Relaxed structures: amorphous Sb20In18Te52S10

A learned potential made each cell by melting and quenching, and DFT then relaxed it at 0 K.

A cell of the glass, with its volume free (18 In, 10 S, 20 Sb and 52 Te atoms), relaxed in r2SCAN+rVV10:
100
Lattice="15.0601 0 0 0 15.0601 0 0 0 15.0601" pbc="T T T"
In 0.486 5.966 0.44
Te 4.195 0.487 0.636
Sb 9.496 2.043 0.607
Te 12.674 7.443 0.61
Te 5.161 7.533 0.55
Sb 1.821 2.227 0.77
Te 12.117 1.09 0.92
Te 11.069 13.568 1.081
Te 13.979 3.813 1.295
Te 3.655 10.882 1.292
Te 14.925 14.158 1.459
In 1.355 9.272 1.553
Te 6.288 3.643 1.697
Te 10.019 10.337 1.666
In 2.495 13.427 1.738
Sb 11.229 5.239 1.812
In 3.813 5.295 2.117
Te 7.49 14.327 2.475
S 1.647 6.884 2.565
In 6.444 7.981 3.028
S 2.563 3.063 3.059
Te 9.039 6.934 3.317
Te 14.623 10.597 3.279
In 5.041 0.489 3.438
In 11.986 9.389 3.42
S 13.02 7.081 3.518
In 8.999 12.1 3.613
Te 5.869 10.596 3.841
In 0.185 3.528 3.856
Te 9.986 2.958 4.125
Sb 7.365 4.364 4.331
S 5.085 6.192 4.356
Te 3.126 13.694 4.479
In 8.865 0.47 4.635
Te 13.844 1.329 4.732
In 14.992 8.056 4.871
Te 11.065 13.693 4.954
Te 2.604 9.226 5.217
Te 5.562 2.339 5.409
Te 1.002 5.327 5.835
Te 7.888 10.794 5.813
In 0.959 15.03 5.773
Te 11.299 9.798 6.178
Te 11.759 5.434 6.366
In 4.459 7.485 6.521
Sb 9.288 7.298 6.729
Te 14.695 12.753 6.773
Te 7.655 0.016 7.087
Te 13.655 8.809 7.332
Sb 10.315 3.208 7.378
Te 7.911 4.755 7.463
Sb 9.696 13.125 7.492
Te 2.396 1.568 7.623
Sb 1.795 10.64 7.692
Te 3.993 12.422 7.759
Sb 0.608 3.667 8.133
Te 6.691 8.422 8.057
Te 13.438 1.94 8.283
Te 4.286 5.052 8.424
Sb 12.178 6.396 9.028
S 10.08 7.634 9.085
Sb 5.376 2.526 9.229
Te 3.319 8.526 9.224
Te 10.939 14.885 9.305
Te 0.349 12.86 9.567
Te 0.848 7.368 9.795
Te 8.131 11.354 9.996
In 5.429 12.01 10.089
Te 10.686 4.132 10.242
In 6.34 6.476 10.192
Te 11.843 10.45 10.459
In 12.741 13.11 10.468
Sb 2.059 4.92 10.594
Sb 2.693 0.173 10.701
S 3.703 2.448 11.046
Sb 12.942 2.558 11.088
Te 7.234 3.742 11.126
Te 5.387 14.437 11.645
Te 14.316 4.906 11.862
S 4.719 10.444 12.074
Te 4.18 6.441 12.176
Te 8.139 7.48 12.31
Sb 14.467 9.584 12.323
In 7.303 10.121 12.395
Te 1.391 11.933 12.439
S 12.633 14.414 12.649
Te 0.958 1.171 12.716
Te 12.103 7.457 12.89
Te 9.097 0.938 13.046
Sb 10.86 10.051 13.088
Sb 5.386 4.131 13.271
Sb 10.338 13.51 13.387
Sb 4.696 12.379 13.675
In 14.854 13.802 13.77
Te 1.384 8.176 13.97
Te 13.178 10.935 14.451
Te 7.341 11.831 14.608
S 10.215 4.295 14.803
Sb 7.277 5.774 14.849
S 2.616 4.423 14.916

A cell of the glass, with its volume free (18 In, 10 S, 20 Sb and 52 Te atoms), relaxed in r2SCAN+rVV10:
100
Lattice="15.0909 0 0 0 15.0909 0 0 0 15.0909" pbc="T T T"
Te 9.552 12.449 0.063
Te 6.776 0.555 0.23
Sb 8.225 4.729 0.394
Te 0.381 6.287 0.487
Te 12.469 9.059 0.678
In 14.689 10.739 0.666
In 11.987 3.231 0.894
Te 13.484 13.313 0.916
Te 2.782 0.988 1.314
Te 10.597 5.578 1.71
Te 4.317 3.213 1.944
Te 8.94 8.979 1.861
Sb 2.468 7.491 2.042
Te 5.161 11.645 1.956
In 4.984 14.42 2.099
S 6.691 5.325 2.247
In 6.42 7.879 2.239
In 7.99 11.645 2.255
Te 13.951 2.629 2.793
Te 1.061 9.809 2.935
Te 10.43 14.687 2.981
In 13.222 0 3.182
Te 8.477 2.454 3.378
Te 12.345 11.311 3.491
Te 13.518 6.013 3.893
S 2.22 6.118 4.008
Te 1.853 13.254 4.073
In 13.428 8.76 4.223
Sb 8.427 5.095 4.402
In 4.302 2.601 4.689
Te 5.633 8.864 4.689
S 8.175 12.179 4.696
Te 5.691 0.092 4.824
Sb 10.571 1.841 5.112
In 14.527 12.188 5.084
Te 10.577 8.009 5.199
In 4.301 6.565 5.331
Sb 10.381 13.005 5.342
Te 1.49 2.974 5.525
S 13.657 14.524 5.679
In 1.012 0.205 5.793
Te 6.058 4.395 6.013
Sb 4.417 13.036 6.373
In 12.158 5.956 6.464
Sb 8.652 9.52 6.596
Te 14.757 9.833 6.697
Te 9.963 4.217 6.845
Te 9.098 0.19 6.965
Te 13.063 2.39 7.583
Te 3.802 10.09 7.591
Te 14.711 5.983 7.841
Te 3.517 6.125 7.992
Te 10.329 11.294 8.132
Te 2.585 14.531 8.122
S 6.175 13.081 8.18
Te 4.159 1.702 8.421
Sb 1.765 3.515 8.376
Te 7.525 7.807 8.524
In 11.187 0.692 8.792
Sb 12.97 10.365 8.87
S 11.591 7.208 8.995
Te 14.345 12.816 9.263
Sb 5.765 11.003 9.447
Te 14.931 1.54 9.471
Sb 2.641 8.416 9.591
Te 7.499 4.503 10.058
Sb 13.222 5.84 10.244
Sb 6.99 0.711 10.479
In 9.504 7.355 10.455
Te 10.562 2.803 10.612
Te 11.975 13.731 10.58
Sb 4.749 4.803 10.809
Te 3.362 11.185 11.096
Te 8.83 13.757 11.116
Te 4.732 7.657 11.338
Te 14.287 8.266 11.521
Te 1.516 5.087 11.649
Te 10.074 9.938 11.767
S 5.379 14.541 11.847
Te 1.95 1.352 12.011
Sb 8.018 2.798 12.262
Sb 12.512 1.504 12.391
Te 10.532 5.907 12.719
Sb 1.33 13.152 12.736
Sb 1.443 7.437 13.197
In 11.937 8.32 13.205
S 6.468 11.107 13.181
Te 5.232 3.714 13.427
S 0.592 10.92 13.485
In 7.369 13.522 13.535
Te 13.506 4.029 13.604
In 4.309 0.929 13.691
Te 7.523 6.967 13.692
Sb 1.239 3.383 13.874
Sb 4.112 10.926 13.969
In 8.562 9.861 14.224
S 3.274 13.288 14.325
Te 14.893 15.005 14.301
Te 10.701 1.186 14.545
Te 5.05 7.67 14.915

A cell of the glass, with its volume free (18 In, 10 S, 20 Sb and 52 Te atoms), relaxed in r2SCAN+rVV10:
100
Lattice="15.0683 0 0 0 15.0683 0 0 0 15.0683" pbc="T T T"
Te 9.838 13.906 0.171
Sb 5.261 8.392 0.339
In 4.722 0.612 0.368
Te 6.733 5.129 0.6
Te 10.444 3.79 0.802
Te 8.027 10.16 1.218
In 12.02 12.377 1.267
S 5.545 13.33 1.605
In 4.16 4.002 1.656
Te 13.493 14.821 1.694
In 14.534 5.214 1.766
Sb 7.925 2.503 1.873
Te 1.346 3.105 1.87
Te 1.078 7.716 1.875
In 3.864 11.449 2.191
S 4.526 9.011 2.566
Te 1.142 11.764 2.769
Sb 1.076 14.583 2.778
Te 8.881 14.866 2.902
Te 5.051 1.583 2.986
In 12.189 4.513 3.04
Te 11.22 10.919 3.502
In 11.527 0.187 3.824
Te 10.772 6.824 3.848
Sb 8.078 11.477 3.897
Te 4.167 5.606 4.026
Te 8.437 4.038 4.18
Sb 12.977 8.148 4.928
Te 5.218 11.734 4.934
Te 12.333 2.523 5.021
Te 0.099 0.218 5.425
Sb 5.924 3.829 5.436
Te 8.325 9.114 5.473
Te 11.678 12.984 5.547
Te 2.198 8.843 5.58
Sb 5.334 8.888 5.67
Te 2.593 3.8 5.884
Te 14.1 5.728 5.888
Te 1.525 13.218 6.608
In 1.679 6.327 6.726
Sb 14.417 11.312 6.795
Te 8.354 13.313 6.803
Te 6.738 6.102 6.946
Te 4.39 0.392 7.081
Te 11.877 9.313 7.319
Te 12.182 0.036 7.706
Sb 5.717 13.072 7.912
Te 8.389 1.992 7.97
S 10.591 5.228 8.018
Te 1.022 2.444 8.19
Sb 12.857 4.03 8.219
Te 1.189 9.678 8.222
Te 5.295 9.471 8.508
Sb 8.116 10.037 8.506
In 13.463 12.877 9
Sb 9.746 14.487 9.102
In 2.086 14.807 9.06
In 5.744 1.52 9.271
Sb 8.547 4.447 9.296
In 5.219 6.417 9.33
In 11.247 7.411 9.339
S 8.639 7.762 9.441
Te 2.405 6.54 9.454
Te 10.949 11.647 9.712
Te 13.851 6.124 9.881
S 5.047 3.779 10.057
In 2.508 3.739 10.17
Te 3.194 12.143 10.354
Te 6.779 14.201 10.45
Te 12.644 2.25 10.648
Te 14.706 9.994 10.84
S 3.461 0.919 10.962
Te 14.884 14.328 10.985
Te 7.577 10.859 11.564
S 5.655 6.754 11.798
In 7.711 8.075 11.857
Sb 10.234 1.584 11.963
Te 9.353 4.343 12.026
Te 11.533 8.395 12.101
Sb 4.372 14.039 12.143
In 13.852 4.371 12.241
Sb 0.991 12.028 12.251
S 1.331 4.051 12.387
Sb 10.477 11.216 12.486
Te 1.361 8.433 12.587
Te 11.704 13.921 12.792
Sb 6.219 3.753 13.197
Te 7.05 1.005 13.799
Te 9.576 7.54 13.856
S 13.817 2.548 14.122
In 1.366 2.284 14.205
S 3.993 3.019 14.332
Te 4.15 10.762 14.262
Te 13.363 11.06 14.267
Te 13.109 6.062 14.448
Te 2.184 14.641 14.508
Sb 11.655 1.44 14.599
In 14.491 8.502 14.642
Sb 6.661 12.161 14.785
Te 2.794 6.745 14.987

A cell of the glass, with its volume free (18 In, 10 S, 20 Sb and 52 Te atoms), relaxed in r2SCAN+rVV10:
100
Lattice="15.0266 0 0 0 15.0266 0 0 0 15.0266" pbc="T T T"
Te 8.489 7.16 0.128
Te 1.938 9.475 0.06
Sb 8.364 12.045 0.117
In 14.795 7.183 0.151
Te 12.696 5.142 0.265
In 4.447 1.492 0.547
Te 11.414 12.669 0.854
Te 11.277 1.893 1.069
Te 3.412 13.987 1.096
S 0.618 3.237 1.416
Te 0.623 11.389 1.597
Sb 5.927 4.905 1.831
Te 3.333 7.926 1.865
Sb 6.036 9.088 1.869
Te 9.071 10.169 2.121
Sb 13.363 9.831 2.317
In 13.758 2.059 2.46
Te 8.459 3.785 2.556
S 8.477 14.347 2.572
Te 4.081 3.078 2.822
In 12.643 5.741 3.019
Te 14.897 7.489 3.048
Sb 10.925 14.582 2.991
Sb 2.134 0.286 3.269
Te 14.432 14.465 3.261
Te 5.037 11.274 3.436
Te 10.646 7.475 3.825
Te 5.694 6.537 4.15
Sb 7.56 1.049 4.165
S 12.916 3.617 4.319
Sb 8.255 11.826 4.318
In 8.438 5.848 4.497
S 9.816 1.415 5.107
Te 10.97 12.382 5.131
Te 3.118 13.575 5.305
Te 1.723 9.56 5.666
Sb 4.565 9.621 5.722
Sb 0.661 12.204 5.663
S 1.657 5.464 5.801
Te 7.98 9.372 5.85
In 14.686 3.864 6.12
Te 13.004 9.975 6.297
Te 6.945 14.091 6.251
Te 1.23 1.595 6.394
Te 12.857 0.426 6.585
Te 5.641 3.272 6.576
Sb 10.108 14.618 6.886
Sb 10.384 8.265 7
In 2.883 3.656 7.182
Te 9.13 5.488 7.225
Te 13.72 7.483 7.514
Te 4.653 11.702 7.683
Sb 1.632 7.201 7.839
Te 5.024 7.259 8.125
Sb 6.308 1.036 8.337
Te 13.069 4.261 8.403
Te 0.318 12.873 8.453
In 6.711 5.078 8.699
Te 9.535 2.181 8.781
Sb 7.58 10.794 8.922
Te 3.756 0.044 9.003
S 11.582 12.768 8.952
Sb 12.427 1.564 9.09
Sb 13.191 10.968 9.176
In 2.552 11.488 9.636
Te 10.034 9.346 9.654
Te 2.403 4.902 9.752
Te 8.115 13.394 9.987
Te 0.314 1.267 10.448
Te 1.616 8.977 10.512
Sb 10.533 5.307 10.723
In 4.314 8.123 10.698
Te 6.247 3.27 10.848
Sb 14.865 5.445 11.117
Te 8.116 6.827 11.098
Te 5.83 10.521 11.163
In 10.713 12.735 11.329
In 8.885 1.627 11.452
In 4.228 0.084 11.757
Te 12.268 7.269 11.816
In 0.135 13.94 12.068
S 11.043 0.083 12.156
Te 13.839 2.902 12.176
Te 13.443 11.755 12.172
Te 2.713 12.72 12.295
Te 7.033 14.741 12.696
Te 9.98 3.739 13.042
Te 3.253 2.429 13.101
Sb 7.204 5.018 13.123
Te 9.701 10.568 13.123
Te 4.924 7.021 13.208
In 7.136 8.974 13.236
Te 1.489 5.942 13.361
In 0.69 2.156 14.261
In 11.175 7.36 14.447
S 14.74 14.843 14.404
In 12.188 14.9 14.374
Te 7.147 1.664 14.852
S 6.043 10.679 14.886
S 13.017 9.125 14.987

A cell of the glass, with its volume free (18 In, 10 S, 20 Sb and 52 Te atoms), relaxed in r2SCAN+rVV10:
100
Lattice="15.1054 0 0 0 15.1054 0 0 0 15.1054" pbc="T T T"
Te 14.923 8.048 0.036
Te 4.948 11.107 0.022
Te 12.595 4.156 0.061
Te 3.691 3.742 0.385
Sb 7.027 7.952 0.716
S 4.423 14.669 0.725
Te 8.09 1.41 0.8
Sb 8.241 12.11 0.877
Te 7.618 5.239 1.46
Te 10.412 8.034 1.575
S 10.574 12.57 1.689
In 13.43 15.069 1.711
Te 0.539 1.833 1.855
In 2.901 0.457 2.54
S 13.872 9.417 2.471
In 11.541 10.415 2.66
In 0.787 11.413 2.654
Te 0.941 5.878 2.965
Te 7.08 13.36 3.164
Te 11.232 1.005 3.278
Te 2.637 9.435 3.301
Te 13.724 12.943 3.548
Te 6.603 10.447 3.711
S 2.462 13.333 3.777
In 13.801 7.268 3.852
Sb 5.179 4.036 3.975
Sb 8.474 6.289 4.028
Te 5.711 7.471 4.008
In 9.87 13.586 4.062
Te 11.731 5.34 4.159
Te 4.758 1.277 4.436
In 1.111 4.304 5.217
Te 0.328 1.593 5.332
Te 7.688 3.873 5.291
Sb 3.903 10.923 5.339
Te 10.81 11.127 5.344
In 12.63 1.247 5.71
Sb 0.951 13.706 5.807
In 8.178 10.197 6.058
S 13.526 8.083 6.238
Te 3.721 4.682 6.404
Te 8.906 15.023 6.408
Te 1.119 10.79 6.502
Te 4.732 8.428 6.586
Sb 6.268 14.093 6.692
In 12.386 5.468 6.899
Te 9.112 7.692 7.019
Sb 0.621 7.563 7.148
Te 12.906 14.094 7.398
Sb 3.399 1.994 7.53
Te 11.114 2.871 7.452
Te 15.027 4.829 7.776
Te 3.014 13.897 7.887
Sb 6.815 6.317 8.1
Te 6.025 1.305 8.284
In 10.023 13.188 8.314
Te 7.356 11.639 8.361
S 11.736 6.701 9.004
Sb 1.925 11.603 9.187
In 12.233 0.994 9.339
Te 11.473 10.873 9.25
Te 3.99 9.608 9.388
Te 8.014 4.055 9.602
Te 15.061 8.46 9.746
Sb 8.985 9.506 9.806
Te 2.576 3.09 10.085
Te 4.137 5.396 10.228
Te 14.433 2.143 10.514
Te 6.593 7.675 10.536
Sb 13.453 5.983 10.7
Te 10.121 14.779 10.801
Sb 9.798 6.059 11.071
Te 14.523 12.888 11.118
S 11.447 4.138 11.173
In 2.346 7.676 11.161
Te 4.13 13.146 11.487
In 11.699 12.534 11.584
Sb 6.399 4.405 11.967
Te 5.987 1.651 12.054
Te 8.177 11.098 12.102
Te 12.01 7.924 12.203
Sb 5.092 10.559 12.179
In 14.604 0.222 12.524
S 2.552 9.759 12.723
Sb 14.587 10.536 13.12
S 1.938 0.582 13.184
Te 0.903 6.212 13.222
Sb 10.572 3.304 13.429
S 9.106 5.292 13.41
Te 5.187 7.183 13.864
Te 12.036 11.209 14.064
In 3.117 13.403 14.085
Te 9.108 9.208 14.171
Te 8.187 14.318 14.214
Te 12.425 0.27 14.253
Sb 1.344 2.697 14.332
In 5.492 1.69 14.825
In 12.296 6.891 14.817
Sb 3.197 8.884 14.972
Te 0.621 12.399 15.037

A cell of the glass, with its volume free (18 In, 10 S, 20 Sb and 52 Te atoms), relaxed in r2SCAN+rVV10:
100
Lattice="14.8996 0 0 0 14.8996 0 0 0 14.8996" pbc="T T T"
In 10.33 6.739 0.376
Te 10.937 9.558 0.376
Te 9.322 13.868 0.724
Te 7.502 3.851 0.826
Te 12.792 0.736 0.938
Te 4.981 7.245 1.131
Te 3.066 11.429 1.125
Te 12.586 5.379 1.518
Sb 13.955 8.147 1.515
Te 3.528 3.27 1.616
Te 7.198 10.781 1.65
In 14.08 13.012 1.655
Te 1.539 14.701 1.768
Sb 0.108 2.203 1.874
S 5.388 14.576 1.864
Te 0.798 10.663 2.519
Te 10.35 2.419 2.717
Sb 7.71 1.416 2.76
Sb 5.559 4.914 2.798
Te 1.057 6.523 2.753
Te 8.929 7.003 2.902
Sb 10.002 9.714 3.028
Sb 6.323 8.578 3.248
Sb 3.967 0.938 3.433
In 6.527 12.87 3.388
Te 11.907 12.486 3.474
Te 12.626 8.607 4.046
In 10.696 0.032 4.123
In 12.316 5.74 4.404
S 8.217 14.342 4.566
Te 13.99 2.416 4.679
Te 6.073 2.549 4.871
Te 3.24 5.301 5.045
Te 3.867 9.642 4.957
Sb 1.617 7.637 5.332
S 0.858 13.298 5.448
Te 10.086 4.36 5.645
Sb 14.282 11.269 5.56
Te 4.76 13.538 5.577
Sb 1.716 2.094 5.91
Te 6.831 6.602 6.046
Te 7.999 10.662 5.958
Te 14.235 5.655 6.538
S 10.848 0.536 6.579
S 10.702 7.967 6.646
In 2.955 11.782 7.044
In 5.742 9.037 7.148
Te 12.027 12.323 7.069
Sb 0.168 0.024 7.192
Sb 11.817 2.66 7.185
Sb 6.913 12.993 7.464
Sb 4.517 4.927 7.567
Te 0.77 10.077 7.769
Sb 8.027 2.279 7.859
Sb 9.026 6.32 7.876
In 10.106 10.094 7.944
In 12.76 7.379 8.09
Te 2.035 3.446 8.318
Te 5.79 0.787 8.827
Te 2.298 14.138 8.903
Te 3.885 7.394 8.966
Te 5.154 11.29 8.961
Te 10.24 1.701 9.575
Te 7.224 4.379 9.617
Te 8.225 8.605 9.641
Te 12.715 13.182 9.618
Te 12.548 9.57 9.789
Te 11.377 5.514 9.932
Te 8.86 12.732 10.128
Te 13.976 2.329 10.385
In 0.47 12.519 10.359
Te 0.556 6.382 10.559
Te 2.033 10.279 11.05
In 6.949 14.584 11.147
Sb 5.825 7.05 11.209
In 9.438 3.766 11.52
Sb 10.632 7.893 11.517
Te 1.807 1.643 11.678
Sb 13.52 4.856 11.928
Sb 14.582 8.592 12.128
S 11.111 14.699 12.209
Te 4.131 4.935 12.313
Te 9.155 10.958 12.283
S 7.694 1.799 12.444
Te 4.931 13.377 12.656
Te 5.564 9.326 12.83
Te 0.327 14.017 12.837
In 13.073 1.263 12.937
Te 8.615 6.172 13.075
S 12.552 7.16 13.188
S 11.083 3.159 13.45
Te 3.878 0.788 13.747
In 5.706 3.024 13.735
In 2.933 9.802 13.731
In 10.949 12.63 13.654
Te 0.746 3.255 13.774
In 9.687 1.109 13.925
Te 13.651 11.791 13.926
S 1.193 8.005 14.137
In 2.516 5.728 14.833
